Relaxed structures from a DFT study of interstitial H near the interface of amorphous HfO2 on amorphous In3GaZn2O8

They can include metastable forms and reference structures, such as a clean host or a free molecule. Learned potentials proposed many of the starting structures, and made any amorphous part.

A periodic cell (Ga10HHf40In30O160Zn20, charge -1), relaxed in r2SCAN:
261
Lattice="11 0 0 0 11 0 0 0 26.6804" pbc="T T T"
O 4.346 5.737 0.323
In 1.725 9.254 0.252
O 5.06 0.012 0.506
Ga 0.84 4.089 0.74
O 3.469 8.258 0.725
In 9.618 1.843 0.948
O 10.512 5.399 0.907
Zn 5.073 1.879 1.073
O 0.401 7.79 1.121
O 7.006 5.306 1.428
Zn 6.908 7.396 1.418
O 7.418 9.651 1.47
O 8.855 7.341 1.576
In 9.616 9.39 1.789
O 0.591 2.62 1.911
In 4.867 9.505 1.945
O 0.708 10.213 1.895
In 1.88 0.956 1.996
O 1.946 5.056 1.975
In 3.665 6.505 2.107
Zn 7.229 0.427 2.247
In 8.889 5.264 2.334
O 3.576 2.162 2.403
Ga 0.737 6.459 2.397
O 9.243 0.406 2.471
O 6.431 2.278 2.503
Zn 5.939 4.119 2.463
O 9.146 3.197 2.744
O 5.39 7.611 2.754
O 3.14 10.413 2.925
Zn 3.039 3.798 3.283
O 2.12 7.34 3.287
O 4.608 5.021 3.462
O 5.8 10.717 3.51
O 10.516 5.918 3.659
In 1.546 9.251 3.695
Zn 4.262 0.862 3.815
O 10.273 9.087 3.876
Zn 7.764 2.434 3.964
In 0.013 3.378 3.97
O 0.727 1.261 4.235
O 7.901 5.614 4.227
In 9.967 0.127 4.511
In 5.793 6.58 4.655
In 9.261 7.372 4.675
O 1.873 3.943 4.779
O 7.307 8.101 4.837
O 8.029 0.699 4.93
In 6.662 9.952 5.281
O 3.539 1.366 5.472
O 9.804 3.625 5.615
O 3.863 6.919 5.646
O 7.065 3.092 5.676
O 1.884 9.31 5.739
Ga 8.104 4.646 5.846
In 1.581 1.159 6.214
In 2.646 5.265 6.202
O 4.775 9.722 6.291
O 6.341 5.513 6.354
O 10.701 0.044 6.5
O 9.951 7.945 6.537
Ga 3.391 8.478 6.505
Ga 4.294 0.422 6.888
Zn 5.522 3.582 6.88
In 7.655 1.426 6.966
Zn 0.372 9.174 6.979
O 7.497 10.347 7.153
O 5.598 1.568 7.429
O 8.883 5.323 7.4
O 1.049 5.534 7.447
O 3.849 4.236 7.493
In 10.612 3.977 7.645
O 2.767 0.302 7.872
O 0.896 2.267 7.896
Ga 9.213 7.051 7.929
O 9.112 2.329 8.072
Zn 6.381 6.08 8.161
O 2.899 8.095 8.236
In 10.376 0.581 8.55
O 7.594 7.536 8.699
O 6.363 4.095 8.781
O 0.579 9.764 8.841
Zn 1.538 6.722 8.951
In 7.082 9.664 9.031
O 10.503 7.041 9.26
Zn 2.152 1.953 9.364
Zn 5.426 1.25 9.459
In 2.73 9.805 9.529
In 4.34 4.455 9.555
O 4.994 10.329 9.6
O 7.312 1.17 9.681
In 8.034 3.357 9.732
O 9.128 10.047 9.651
O 10.062 4.269 9.76
O 5.29 6.441 9.796
O 4.027 2.437 9.893
O 2.684 5.622 10.238
Ga 10.576 8.828 10.226
O 10.488 1.225 10.494
O 2.337 0.457 10.721
O 1.511 8.031 10.675
Ga 9.836 5.927 10.755
In 7.031 7.047 10.998
O 6.8 9.086 11.027
In 3.76 7.218 11.084
In 8.597 0.557 11.217
O 1.657 2.988 11.153
O 8.04 5.266 11.152
O 9.238 7.678 11.271
In 10.607 3.064 11.553
O 8.485 2.707 11.722
O 3.666 9.154 11.716
Ga 5.309 10.033 11.651
Zn 0.8 0.437 11.904
In 3.562 1.874 11.938
O 10.897 9.686 12.004
O 4.039 4.02 12.138
In 2.042 4.788 12.125
O 5.433 0.853 12.245
O 10.888 5.264 12.161
O 5.391 6.699 12.495
In 1.384 8.37 12.771
Zn 8.05 4.215 12.898
O 10.738 1.608 13.133
In 9.118 8.763 13.062
O 8.425 10.759 13.079
O 2.572 6.607 13.222
Ga 4.987 5.069 13.265
O 6.052 9.604 13.428
O 2.335 1.091 13.469
O 6.409 4.095 13.834
O 7.825 7.406 13.918
O 10.73 7.546 13.851
O 1.184 3.986 13.987
Zn 5.963 7.838 14.037
Hf 6.255 0.364 14.227
H 4.462 10.813 14.227
O 9.205 4.591 14.409
Hf 10.951 5.637 14.376
Zn 9.663 0.646 14.534
Zn 2.987 10.55 14.465
Hf 1.024 2.111 14.714
O 2.155 8.796 14.733
O 4.304 5.329 14.999
O 5.132 2.001 15.165
Hf 3.113 7.026 15.34
O 7.979 0.468 15.412
O 0.398 10.942 15.365
Zn 8.279 6.708 15.586
O 4.882 8.016 15.634
O 10.288 2.391 15.687
Hf 5.752 3.899 15.794
O 1.467 5.951 15.845
O 2.373 2.399 16.224
O 9.985 5.971 16.267
O 5.786 10.783 16.251
O 7.424 2.841 16.444
Hf 9.198 3.886 16.423
O 6.923 5.465 16.395
O 2.954 10.769 16.46
Hf 1.233 9.755 16.707
Hf 4.281 1.215 16.853
O 7.615 7.979 17.017
Hf 5.777 8.955 17.196
Hf 7.736 0.938 17.317
O 2.48 7.849 17.326
O 4.561 3.455 17.389
O 10.746 8.285 17.41
O 0.107 4.114 17.588
Hf 0.614 6.419 17.664
O 9.445 10.693 17.676
Hf 1.999 3.324 17.92
O 8.601 4.671 18.229
O 5.89 1.294 18.336
O 9.188 2.082 18.297
Hf 7.032 6.024 18.351
O 5.264 7.384 18.412
Hf 8.986 8.825 18.353
O 7.186 10.031 18.544
O 1.19 10.655 18.544
O 4.465 9.892 18.558
O 3.309 1.88 18.693
O 2.145 5.201 18.73
O 0.844 2.145 19.14
Hf 10.417 0.577 19.265
Hf 3.544 8.149 19.322
Hf 5.19 3.005 19.445
Hf 10.019 3.685 19.43
O 5.956 4.819 19.371
O 10.644 5.878 19.516
O 8.298 7.197 19.491
O 1.435 7.728 19.754
O 9.942 9.488 20.039
Hf 5.872 10.717 20.049
Hf 2.448 0.673 20.097
O 6.781 2.441 20.522
Hf 1.494 5.79 20.647
O 4.477 1.052 20.738
O 9.779 1.965 20.746
O 8.69 4.511 20.745
O 3.591 6.604 20.655
O 2.691 9.709 20.734
O 5.086 9.063 20.947
O 0.591 0.195 21.041
O 4.232 3.703 21.135
O 0.461 4.004 21.05
Hf 9.268 6.358 21.133
Hf 0.668 9.084 21.193
O 7.319 10.693 21.396
O 2.267 1.929 21.727
O 0.07 6.985 21.898
Hf 7.469 3.48 21.992
Hf 0.287 2.16 22.09
O 8.006 7.626 22.093
Hf 4.377 5.506 22.194
O 6.391 5.207 22.381
O 2.243 5.645 22.541
Hf 4.122 2.158 22.642
Hf 3.884 9.14 22.578
Hf 8.187 9.541 22.661
O 1.933 8.571 22.823
O 10.2 9.405 22.815
O 4.167 0.037 23.118
O 8.842 5.38 23.094
O 6.165 2.37 23.268
O 8.873 2.621 23.297
O 4.771 7.369 23.283
O 4.02 4.069 23.616
O 0.587 0.68 23.74
O 0.418 3.26 23.825
Hf 7.248 6.593 23.799
Hf 1.337 6.875 23.824
O 7.255 8.656 24.266
O 8.595 10.93 24.265
Hf 9.709 4.213 24.548
O 3.201 1.85 24.558
Hf 7.5 1.72 24.69
Hf 10.489 10.256 24.696
O 6.118 0.191 24.918
O 10.918 5.914 24.906
O 3.722 9.205 24.868
O 5.75 5.795 24.996
O 2.786 6.309 25.063
O 0.571 8.51 25.244
Hf 4.112 0.127 25.253
Hf 1.163 1.898 25.276
O 8.045 3.513 25.521
O 8.39 6.277 25.5
Hf 3.862 4.312 25.586
Hf 4.473 7.383 25.582
Hf 7.268 9.895 26.072
O 10.828 0.574 26.213
O 10.598 3.132 26.205
O 9.277 9.154 26.216
O 5.3 3.137 26.329
O 2.171 3.514 26.28
Zn 6.754 4.701 26.305
Hf 10.024 7.12 26.352
O 2.375 0.32 26.506
O 6.027 8.294 26.56
O 7.908 0.966 26.656

A periodic cell (Ga10HHf40In30O160Zn20, charge +1), relaxed in r2SCAN:
261
Lattice="11 0 0 0 11 0 0 0 26.6804" pbc="T T T"
O 4.349 5.747 0.332
In 1.722 9.255 0.264
O 5.061 0.021 0.511
Ga 0.84 4.09 0.744
O 3.473 8.267 0.724
In 9.627 1.843 0.947
O 10.508 5.399 0.914
Zn 5.057 1.887 1.074
O 0.403 7.791 1.129
O 7.002 5.31 1.428
Zn 6.902 7.397 1.427
O 7.412 9.66 1.478
O 8.851 7.347 1.59
In 9.608 9.396 1.789
O 0.583 2.619 1.916
In 4.858 9.512 1.949
O 0.692 10.221 1.901
In 1.88 0.959 1.965
O 1.941 5.06 1.984
In 3.654 6.516 2.11
Zn 7.211 0.434 2.246
In 8.88 5.266 2.338
O 3.562 2.171 2.41
Zn 5.912 4.129 2.444
Ga 0.729 6.461 2.409
O 9.227 0.413 2.47
O 6.415 2.285 2.499
O 9.139 3.202 2.762
O 5.381 7.618 2.766
O 3.12 10.418 2.926
Zn 3.017 3.808 3.289
O 2.11 7.346 3.303
O 4.595 5.026 3.472
O 5.773 10.723 3.524
O 10.504 5.919 3.668
In 1.53 9.258 3.699
Zn 4.232 0.872 3.815
O 10.256 9.091 3.892
Zn 7.735 2.443 3.95
In 10.989 3.389 3.977
O 7.886 5.62 4.246
O 0.673 1.281 4.268
In 9.933 0.13 4.501
In 5.762 6.574 4.66
In 9.232 7.376 4.661
O 1.85 3.944 4.791
O 7.99 0.689 4.919
O 7.275 8.087 4.89
In 6.617 9.94 5.285
O 3.476 1.345 5.474
O 9.785 3.661 5.639
O 7.038 3.099 5.67
O 3.827 6.908 5.689
O 1.835 9.325 5.764
Ga 8.081 4.648 5.859
In 1.52 1.135 6.221
In 2.601 5.258 6.215
O 4.734 9.705 6.33
O 6.311 5.51 6.371
O 10.627 0.04 6.523
Ga 3.336 8.471 6.519
O 9.904 7.9 6.559
Ga 4.248 0.415 6.873
In 7.622 1.417 6.914
Zn 5.482 3.593 6.86
Zn 0.289 9.179 6.968
O 7.443 10.347 7.175
O 5.561 1.57 7.394
O 3.811 4.23 7.511
O 8.804 5.271 7.489
O 1.007 5.499 7.491
In 10.57 3.955 7.649
O 2.735 0.317 7.898
O 0.827 2.233 7.936
Ga 9.143 7.021 7.939
O 9.062 2.314 8.054
Zn 6.334 6.066 8.171
O 2.827 8.098 8.264
In 10.306 0.59 8.576
O 6.31 4.08 8.81
O 7.537 7.538 8.752
O 0.487 9.774 8.862
Zn 1.475 6.717 8.961
In 6.993 9.641 9.036
Zn 2.163 1.935 9.315
O 10.412 6.982 9.292
Zn 5.409 1.296 9.383
In 2.629 9.808 9.511
In 4.3 4.461 9.565
O 4.965 10.374 9.593
O 7.281 1.198 9.702
In 7.997 3.319 9.69
O 9.046 9.996 9.681
O 5.274 6.445 9.825
O 3.995 2.43 9.888
O 9.982 4.169 9.862
O 2.647 5.658 10.239
Ga 10.516 8.781 10.246
O 10.276 1.268 10.558
O 2.252 0.465 10.724
O 1.327 8.022 10.706
Ga 9.793 5.903 10.785
In 7.01 7.086 10.999
In 3.756 7.214 11.093
In 8.469 0.402 11.222
O 1.674 2.983 11.164
O 8 5.256 11.18
O 6.686 9.142 11.154
O 9.166 7.659 11.334
In 10.652 3.057 11.61
O 3.546 9.178 11.584
Ga 5.164 10.144 11.57
Zn 0.716 0.41 11.849
In 3.547 1.918 11.921
O 8.07 2.612 11.883
H 7.119 2.456 12.05
O 4.077 4.081 12.076
In 2.054 4.8 12.12
O 10.787 9.708 12.061
O 5.471 0.931 12.229
O 10.857 5.215 12.176
O 5.396 6.788 12.529
In 1.361 8.376 12.777
Zn 8.073 4.426 12.95
O 10.768 1.578 13.136
In 9.151 8.773 13.127
O 8.103 10.685 13.09
O 2.583 6.601 13.187
Ga 4.987 5.124 13.257
O 2.584 0.99 13.544
O 5.215 9.865 13.647
O 6.406 4.108 13.778
O 10.738 7.504 13.861
O 1.239 3.925 13.952
O 7.729 7.64 14.039
Zn 5.883 8.056 13.992
Hf 6.36 0.426 14.26
Zn 3.386 10.379 14.334
O 9.248 4.574 14.414
Hf 0.013 5.6 14.402
Zn 9.758 0.732 14.684
Hf 1.184 2.026 14.71
O 2.25 8.784 14.662
O 4.324 5.318 14.99
O 5.204 1.947 15.089
O 0.472 10.947 15.336
O 8.066 0.452 15.428
Hf 3.146 7.015 15.353
Zn 8.3 6.74 15.597
O 10.44 2.42 15.68
O 4.906 7.998 15.669
Hf 5.821 3.918 15.773
O 1.508 5.919 15.849
O 2.462 2.409 16.222
O 10.015 5.97 16.249
O 5.819 10.764 16.166
O 3.093 10.756 16.273
O 7.488 2.829 16.377
Hf 9.268 3.873 16.447
O 6.949 5.474 16.378
Hf 1.355 9.758 16.669
Hf 4.334 1.226 16.852
O 7.65 7.974 17.041
Hf 5.815 8.954 17.214
Hf 7.8 0.956 17.35
O 4.66 3.429 17.339
O 2.499 7.865 17.271
O 10.799 8.314 17.369
O 0.147 4.134 17.593
Hf 0.661 6.451 17.676
O 9.489 10.716 17.669
Hf 2.028 3.347 17.917
O 9.249 2.118 18.247
O 8.635 4.68 18.213
O 5.944 1.296 18.308
Hf 9.046 8.837 18.342
Hf 7.08 6.041 18.354
O 5.307 7.407 18.427
O 4.491 9.929 18.52
O 7.228 10.054 18.519
O 1.292 10.698 18.46
O 3.365 1.899 18.67
O 2.198 5.211 18.721
O 0.902 2.163 19.126
Hf 10.495 0.591 19.237
O 5.984 4.835 19.346
Hf 5.242 3.019 19.446
Hf 10.062 3.709 19.444
Hf 3.605 8.174 19.378
O 10.686 5.896 19.503
O 8.347 7.215 19.489
O 1.49 7.739 19.727
O 10.02 9.508 19.998
Hf 5.906 10.723 20.045
Hf 2.508 0.693 20.092
O 6.835 2.45 20.496
O 4.521 1.06 20.725
O 9.831 1.968 20.708
O 8.716 4.526 20.73
Hf 1.534 5.802 20.651
O 3.626 6.606 20.664
O 2.72 9.725 20.731
O 5.087 9.059 20.907
O 0.642 0.203 21.005
O 0.495 4.017 21.04
O 4.286 3.708 21.135
Hf 9.298 6.371 21.147
Hf 0.707 9.092 21.197
O 7.34 10.678 21.388
O 2.302 1.944 21.715
O 0.109 7.001 21.88
Hf 7.497 3.492 21.992
Hf 0.32 2.161 22.089
O 8.031 7.632 22.093
Hf 4.404 5.508 22.218
O 6.418 5.211 22.384
O 2.265 5.652 22.542
Hf 3.911 9.145 22.595
Hf 4.154 2.166 22.653
Hf 8.21 9.544 22.671
O 1.968 8.577 22.822
O 10.226 9.416 22.796
O 4.196 0.045 23.11
O 8.867 5.386 23.083
O 6.194 2.37 23.248
O 8.903 2.626 23.277
O 4.812 7.379 23.275
O 4.04 4.067 23.623
O 0.606 0.687 23.724
O 0.443 3.267 23.816
Hf 7.264 6.598 23.804
Hf 1.356 6.88 23.834
O 7.277 8.659 24.27
O 8.619 10.933 24.258
Hf 9.728 4.218 24.545
O 3.217 1.849 24.557
Hf 7.525 1.716 24.681
Hf 10.512 10.261 24.694
O 6.136 0.198 24.921
O 10.936 5.919 24.909
O 3.751 9.207 24.855
O 5.761 5.801 24.999
O 2.807 6.313 25.057
O 0.587 8.513 25.241
Hf 4.128 0.129 25.258
Hf 1.178 1.907 25.268
O 8.054 3.516 25.497
O 8.406 6.27 25.497
Hf 3.868 4.321 25.597
Hf 4.492 7.388 25.592
Hf 7.283 9.899 26.077
O 10.846 0.58 26.202
O 10.607 3.135 26.199
O 9.291 9.158 26.22
O 5.304 3.152 26.343
O 2.179 3.514 26.289
Zn 6.769 4.697 26.303
Hf 10.031 7.119 26.357
O 2.384 0.316 26.505
O 7.926 0.969 26.647
O 6.041 8.3 26.563

A periodic cell (Ga10HHf40In30O160Zn20, charge +1), relaxed in r2SCAN:
261
Lattice="11 0 0 0 11 0 0 0 26.6804" pbc="T T T"
O 4.347 5.734 0.336
In 1.722 9.249 0.272
O 5.059 0.014 0.519
Ga 0.839 4.086 0.743
O 3.473 8.258 0.726
O 10.5 5.391 0.912
In 9.624 1.841 0.95
Zn 5.036 1.884 1.073
O 0.402 7.782 1.134
O 6.989 5.304 1.425
Zn 6.895 7.391 1.423
O 7.404 9.649 1.474
O 8.846 7.341 1.583
In 9.596 9.392 1.786
O 0.564 2.623 1.914
O 0.679 10.216 1.898
In 1.854 0.96 1.985
O 1.932 5.058 1.983
In 4.85 9.509 1.958
In 3.64 6.509 2.108
Zn 7.194 0.432 2.23
In 8.865 5.268 2.332
O 3.543 2.17 2.403
Zn 5.893 4.132 2.446
Ga 0.716 6.451 2.414
O 9.207 0.411 2.468
O 6.392 2.283 2.496
O 9.117 3.204 2.759
O 5.372 7.613 2.758
O 3.108 10.414 2.923
Zn 3 3.802 3.294
O 2.097 7.337 3.31
O 4.573 5.026 3.475
O 5.77 10.72 3.528
O 10.488 5.91 3.672
In 1.513 9.251 3.69
Zn 4.233 0.873 3.798
Zn 7.711 2.446 3.945
O 10.238 9.088 3.882
In 10.949 3.407 3.983
O 0.642 1.287 4.231
O 7.861 5.645 4.229
In 9.905 0.129 4.491
In 5.738 6.598 4.657
In 9.21 7.383 4.662
O 1.817 3.944 4.784
O 7.97 0.709 4.933
O 7.255 8.108 4.905
In 6.612 9.963 5.315
O 3.45 1.374 5.439
O 6.993 3.128 5.646
O 9.734 3.662 5.646
O 3.803 6.941 5.671
O 1.819 9.347 5.748
Ga 8.043 4.675 5.842
In 1.486 1.181 6.174
In 2.551 5.301 6.181
O 4.713 9.743 6.327
O 6.274 5.532 6.361
O 10.607 0.06 6.497
O 9.87 7.961 6.544
Ga 3.322 8.502 6.506
Ga 4.211 0.453 6.844
Zn 5.443 3.637 6.84
In 7.582 1.475 6.912
Zn 0.281 9.204 6.952
O 7.41 10.406 7.214
O 5.517 1.608 7.387
O 8.766 5.356 7.439
O 0.957 5.563 7.446
O 3.764 4.27 7.468
In 10.511 4.015 7.661
O 2.692 0.353 7.866
O 0.765 2.281 7.852
Ga 9.11 7.092 7.931
O 8.988 2.341 8.11
Zn 6.349 6.101 8.163
O 2.801 8.14 8.247
In 10.252 0.607 8.535
O 6.279 4.121 8.801
O 7.506 7.604 8.753
O 0.442 9.796 8.843
Zn 1.425 6.771 8.923
In 6.981 9.729 9.097
Zn 2.097 1.967 9.198
O 10.38 7.056 9.284
Zn 5.329 1.348 9.362
In 4.259 4.536 9.509
In 2.574 9.839 9.489
O 4.893 10.417 9.638
O 9.009 10.063 9.736
O 7.167 1.219 9.797
O 3.906 2.505 9.799
In 7.944 3.373 9.772
O 9.975 4.269 9.791
O 5.235 6.501 9.806
O 2.607 5.728 10.187
Ga 10.473 8.822 10.245
O 10.372 1.246 10.496
O 2.217 0.517 10.675
O 1.326 8.088 10.697
Ga 9.747 5.932 10.765
In 6.973 7.106 10.986
O 1.557 3.095 11.068
In 3.722 7.259 11.084
O 7.953 5.29 11.166
O 6.621 9.154 11.182
In 8.502 0.583 11.254
O 9.122 7.689 11.333
In 10.55 3.067 11.596
Ga 5.098 10.131 11.568
O 3.492 9.204 11.679
Zn 0.676 0.392 11.779
In 3.3 2.08 11.78
O 8.458 2.712 11.792
O 3.987 4.159 12.033
In 1.959 4.9 12.052
O 10.768 9.708 12.073
O 5.24 1.008 12.194
O 10.816 5.282 12.174
O 5.365 6.816 12.531
In 1.351 8.405 12.791
Zn 8.032 4.264 12.903
H 4.744 0.984 13.036
O 10.871 1.526 13.145
In 9.129 8.806 13.115
O 8.087 10.751 13.075
Ga 4.937 5.14 13.237
O 2.572 6.634 13.178
O 2.722 1.084 13.55
O 6.35 4.105 13.735
O 5.279 9.982 13.668
O 1.241 3.962 13.914
O 10.72 7.536 13.881
Zn 5.854 8.105 13.958
O 7.708 7.756 14.104
Hf 6.559 0.389 14.421
O 9.196 4.616 14.406
Hf 10.98 5.618 14.383
Zn 3.396 10.401 14.358
Zn 9.878 0.722 14.714
Hf 1.245 2.077 14.679
O 2.27 8.802 14.678
O 4.335 5.317 15.001
O 5.262 1.873 15.057
Hf 3.155 7.011 15.349
O 0.587 10.983 15.386
O 8.252 0.25 15.517
O 10.479 2.45 15.644
Zn 8.302 6.717 15.56
Hf 5.862 3.882 15.724
O 4.916 8.026 15.657
O 1.502 5.931 15.823
O 2.514 2.411 16.223
O 5.957 10.763 16.249
O 7.535 2.712 16.28
O 10.017 5.955 16.261
O 3.181 10.733 16.305
Hf 9.267 3.86 16.421
O 7.01 5.396 16.365
Hf 1.414 9.746 16.693
Hf 4.399 1.219 16.874
O 7.675 7.907 17.072
Hf 5.852 8.896 17.232
O 4.761 3.369 17.32
O 2.54 7.838 17.278
Hf 7.86 0.885 17.4
O 10.844 8.294 17.378
O 0.156 4.106 17.59
Hf 0.678 6.419 17.664
O 9.549 10.666 17.726
Hf 2.029 3.312 17.922
O 8.64 4.612 18.212
O 5.994 1.26 18.348
O 9.276 2.07 18.267
Hf 7.114 5.997 18.35
O 5.33 7.359 18.425
Hf 9.087 8.784 18.361
O 4.539 9.885 18.534
O 7.277 10.004 18.546
O 1.346 10.667 18.492
O 3.401 1.888 18.676
O 2.217 5.176 18.709
O 0.924 2.127 19.132
Hf 10.535 0.551 19.275
Hf 10.08 3.674 19.445
O 5.998 4.819 19.353
Hf 3.631 8.141 19.387
Hf 5.282 2.996 19.46
O 10.705 5.871 19.499
O 8.366 7.165 19.5
O 1.523 7.714 19.738
O 10.049 9.452 20.027
Hf 2.547 0.668 20.103
Hf 5.935 10.685 20.058
O 6.868 2.449 20.517
Hf 1.555 5.774 20.646
O 4.555 1.03 20.734
O 9.864 1.937 20.724
O 8.744 4.498 20.733
O 3.651 6.565 20.655
O 2.758 9.697 20.743
O 5.121 9.023 20.925
O 0.681 0.17 21.026
O 0.52 3.991 21.035
O 4.313 3.683 21.143
Hf 9.321 6.343 21.157
Hf 0.74 9.061 21.212
O 7.376 10.666 21.391
O 2.33 1.924 21.717
O 0.132 6.974 21.885
Hf 7.521 3.49 22.015
Hf 0.352 2.142 22.102
O 8.059 7.611 22.099
Hf 4.419 5.486 22.223
O 6.431 5.202 22.388
O 2.281 5.634 22.54
Hf 3.934 9.128 22.608
Hf 4.177 2.147 22.664
Hf 8.239 9.524 22.672
O 1.993 8.553 22.834
O 10.253 9.395 22.811
O 4.211 0.031 23.119
O 8.87 5.357 23.085
O 6.212 2.36 23.259
O 8.921 2.607 23.292
O 4.826 7.357 23.282
O 4.051 4.048 23.627
O 0.623 0.673 23.734
O 0.463 3.255 23.819
Hf 7.268 6.588 23.809
Hf 1.366 6.858 23.835
O 7.286 8.649 24.263
O 8.631 10.917 24.261
O 3.23 1.837 24.566
Hf 9.743 4.199 24.55
Hf 7.537 1.701 24.69
Hf 10.524 10.249 24.703
O 6.142 0.186 24.927
O 10.942 5.905 24.911
O 3.763 9.192 24.859
O 5.767 5.783 25.005
O 2.815 6.289 25.056
O 0.596 8.498 25.247
Hf 4.134 0.115 25.267
Hf 1.19 1.891 25.282
O 8.065 3.503 25.506
O 8.412 6.266 25.494
Hf 3.872 4.306 25.599
Hf 4.495 7.37 25.597
Hf 7.288 9.883 26.073
O 10.847 0.572 26.21
O 10.615 3.124 26.197
O 9.296 9.148 26.221
O 5.311 3.139 26.341
O 2.184 3.502 26.298
Zn 6.773 4.678 26.305
Hf 10.037 7.11 26.357
O 2.384 0.305 26.506
O 6.047 8.285 26.551
O 7.929 0.957 26.653
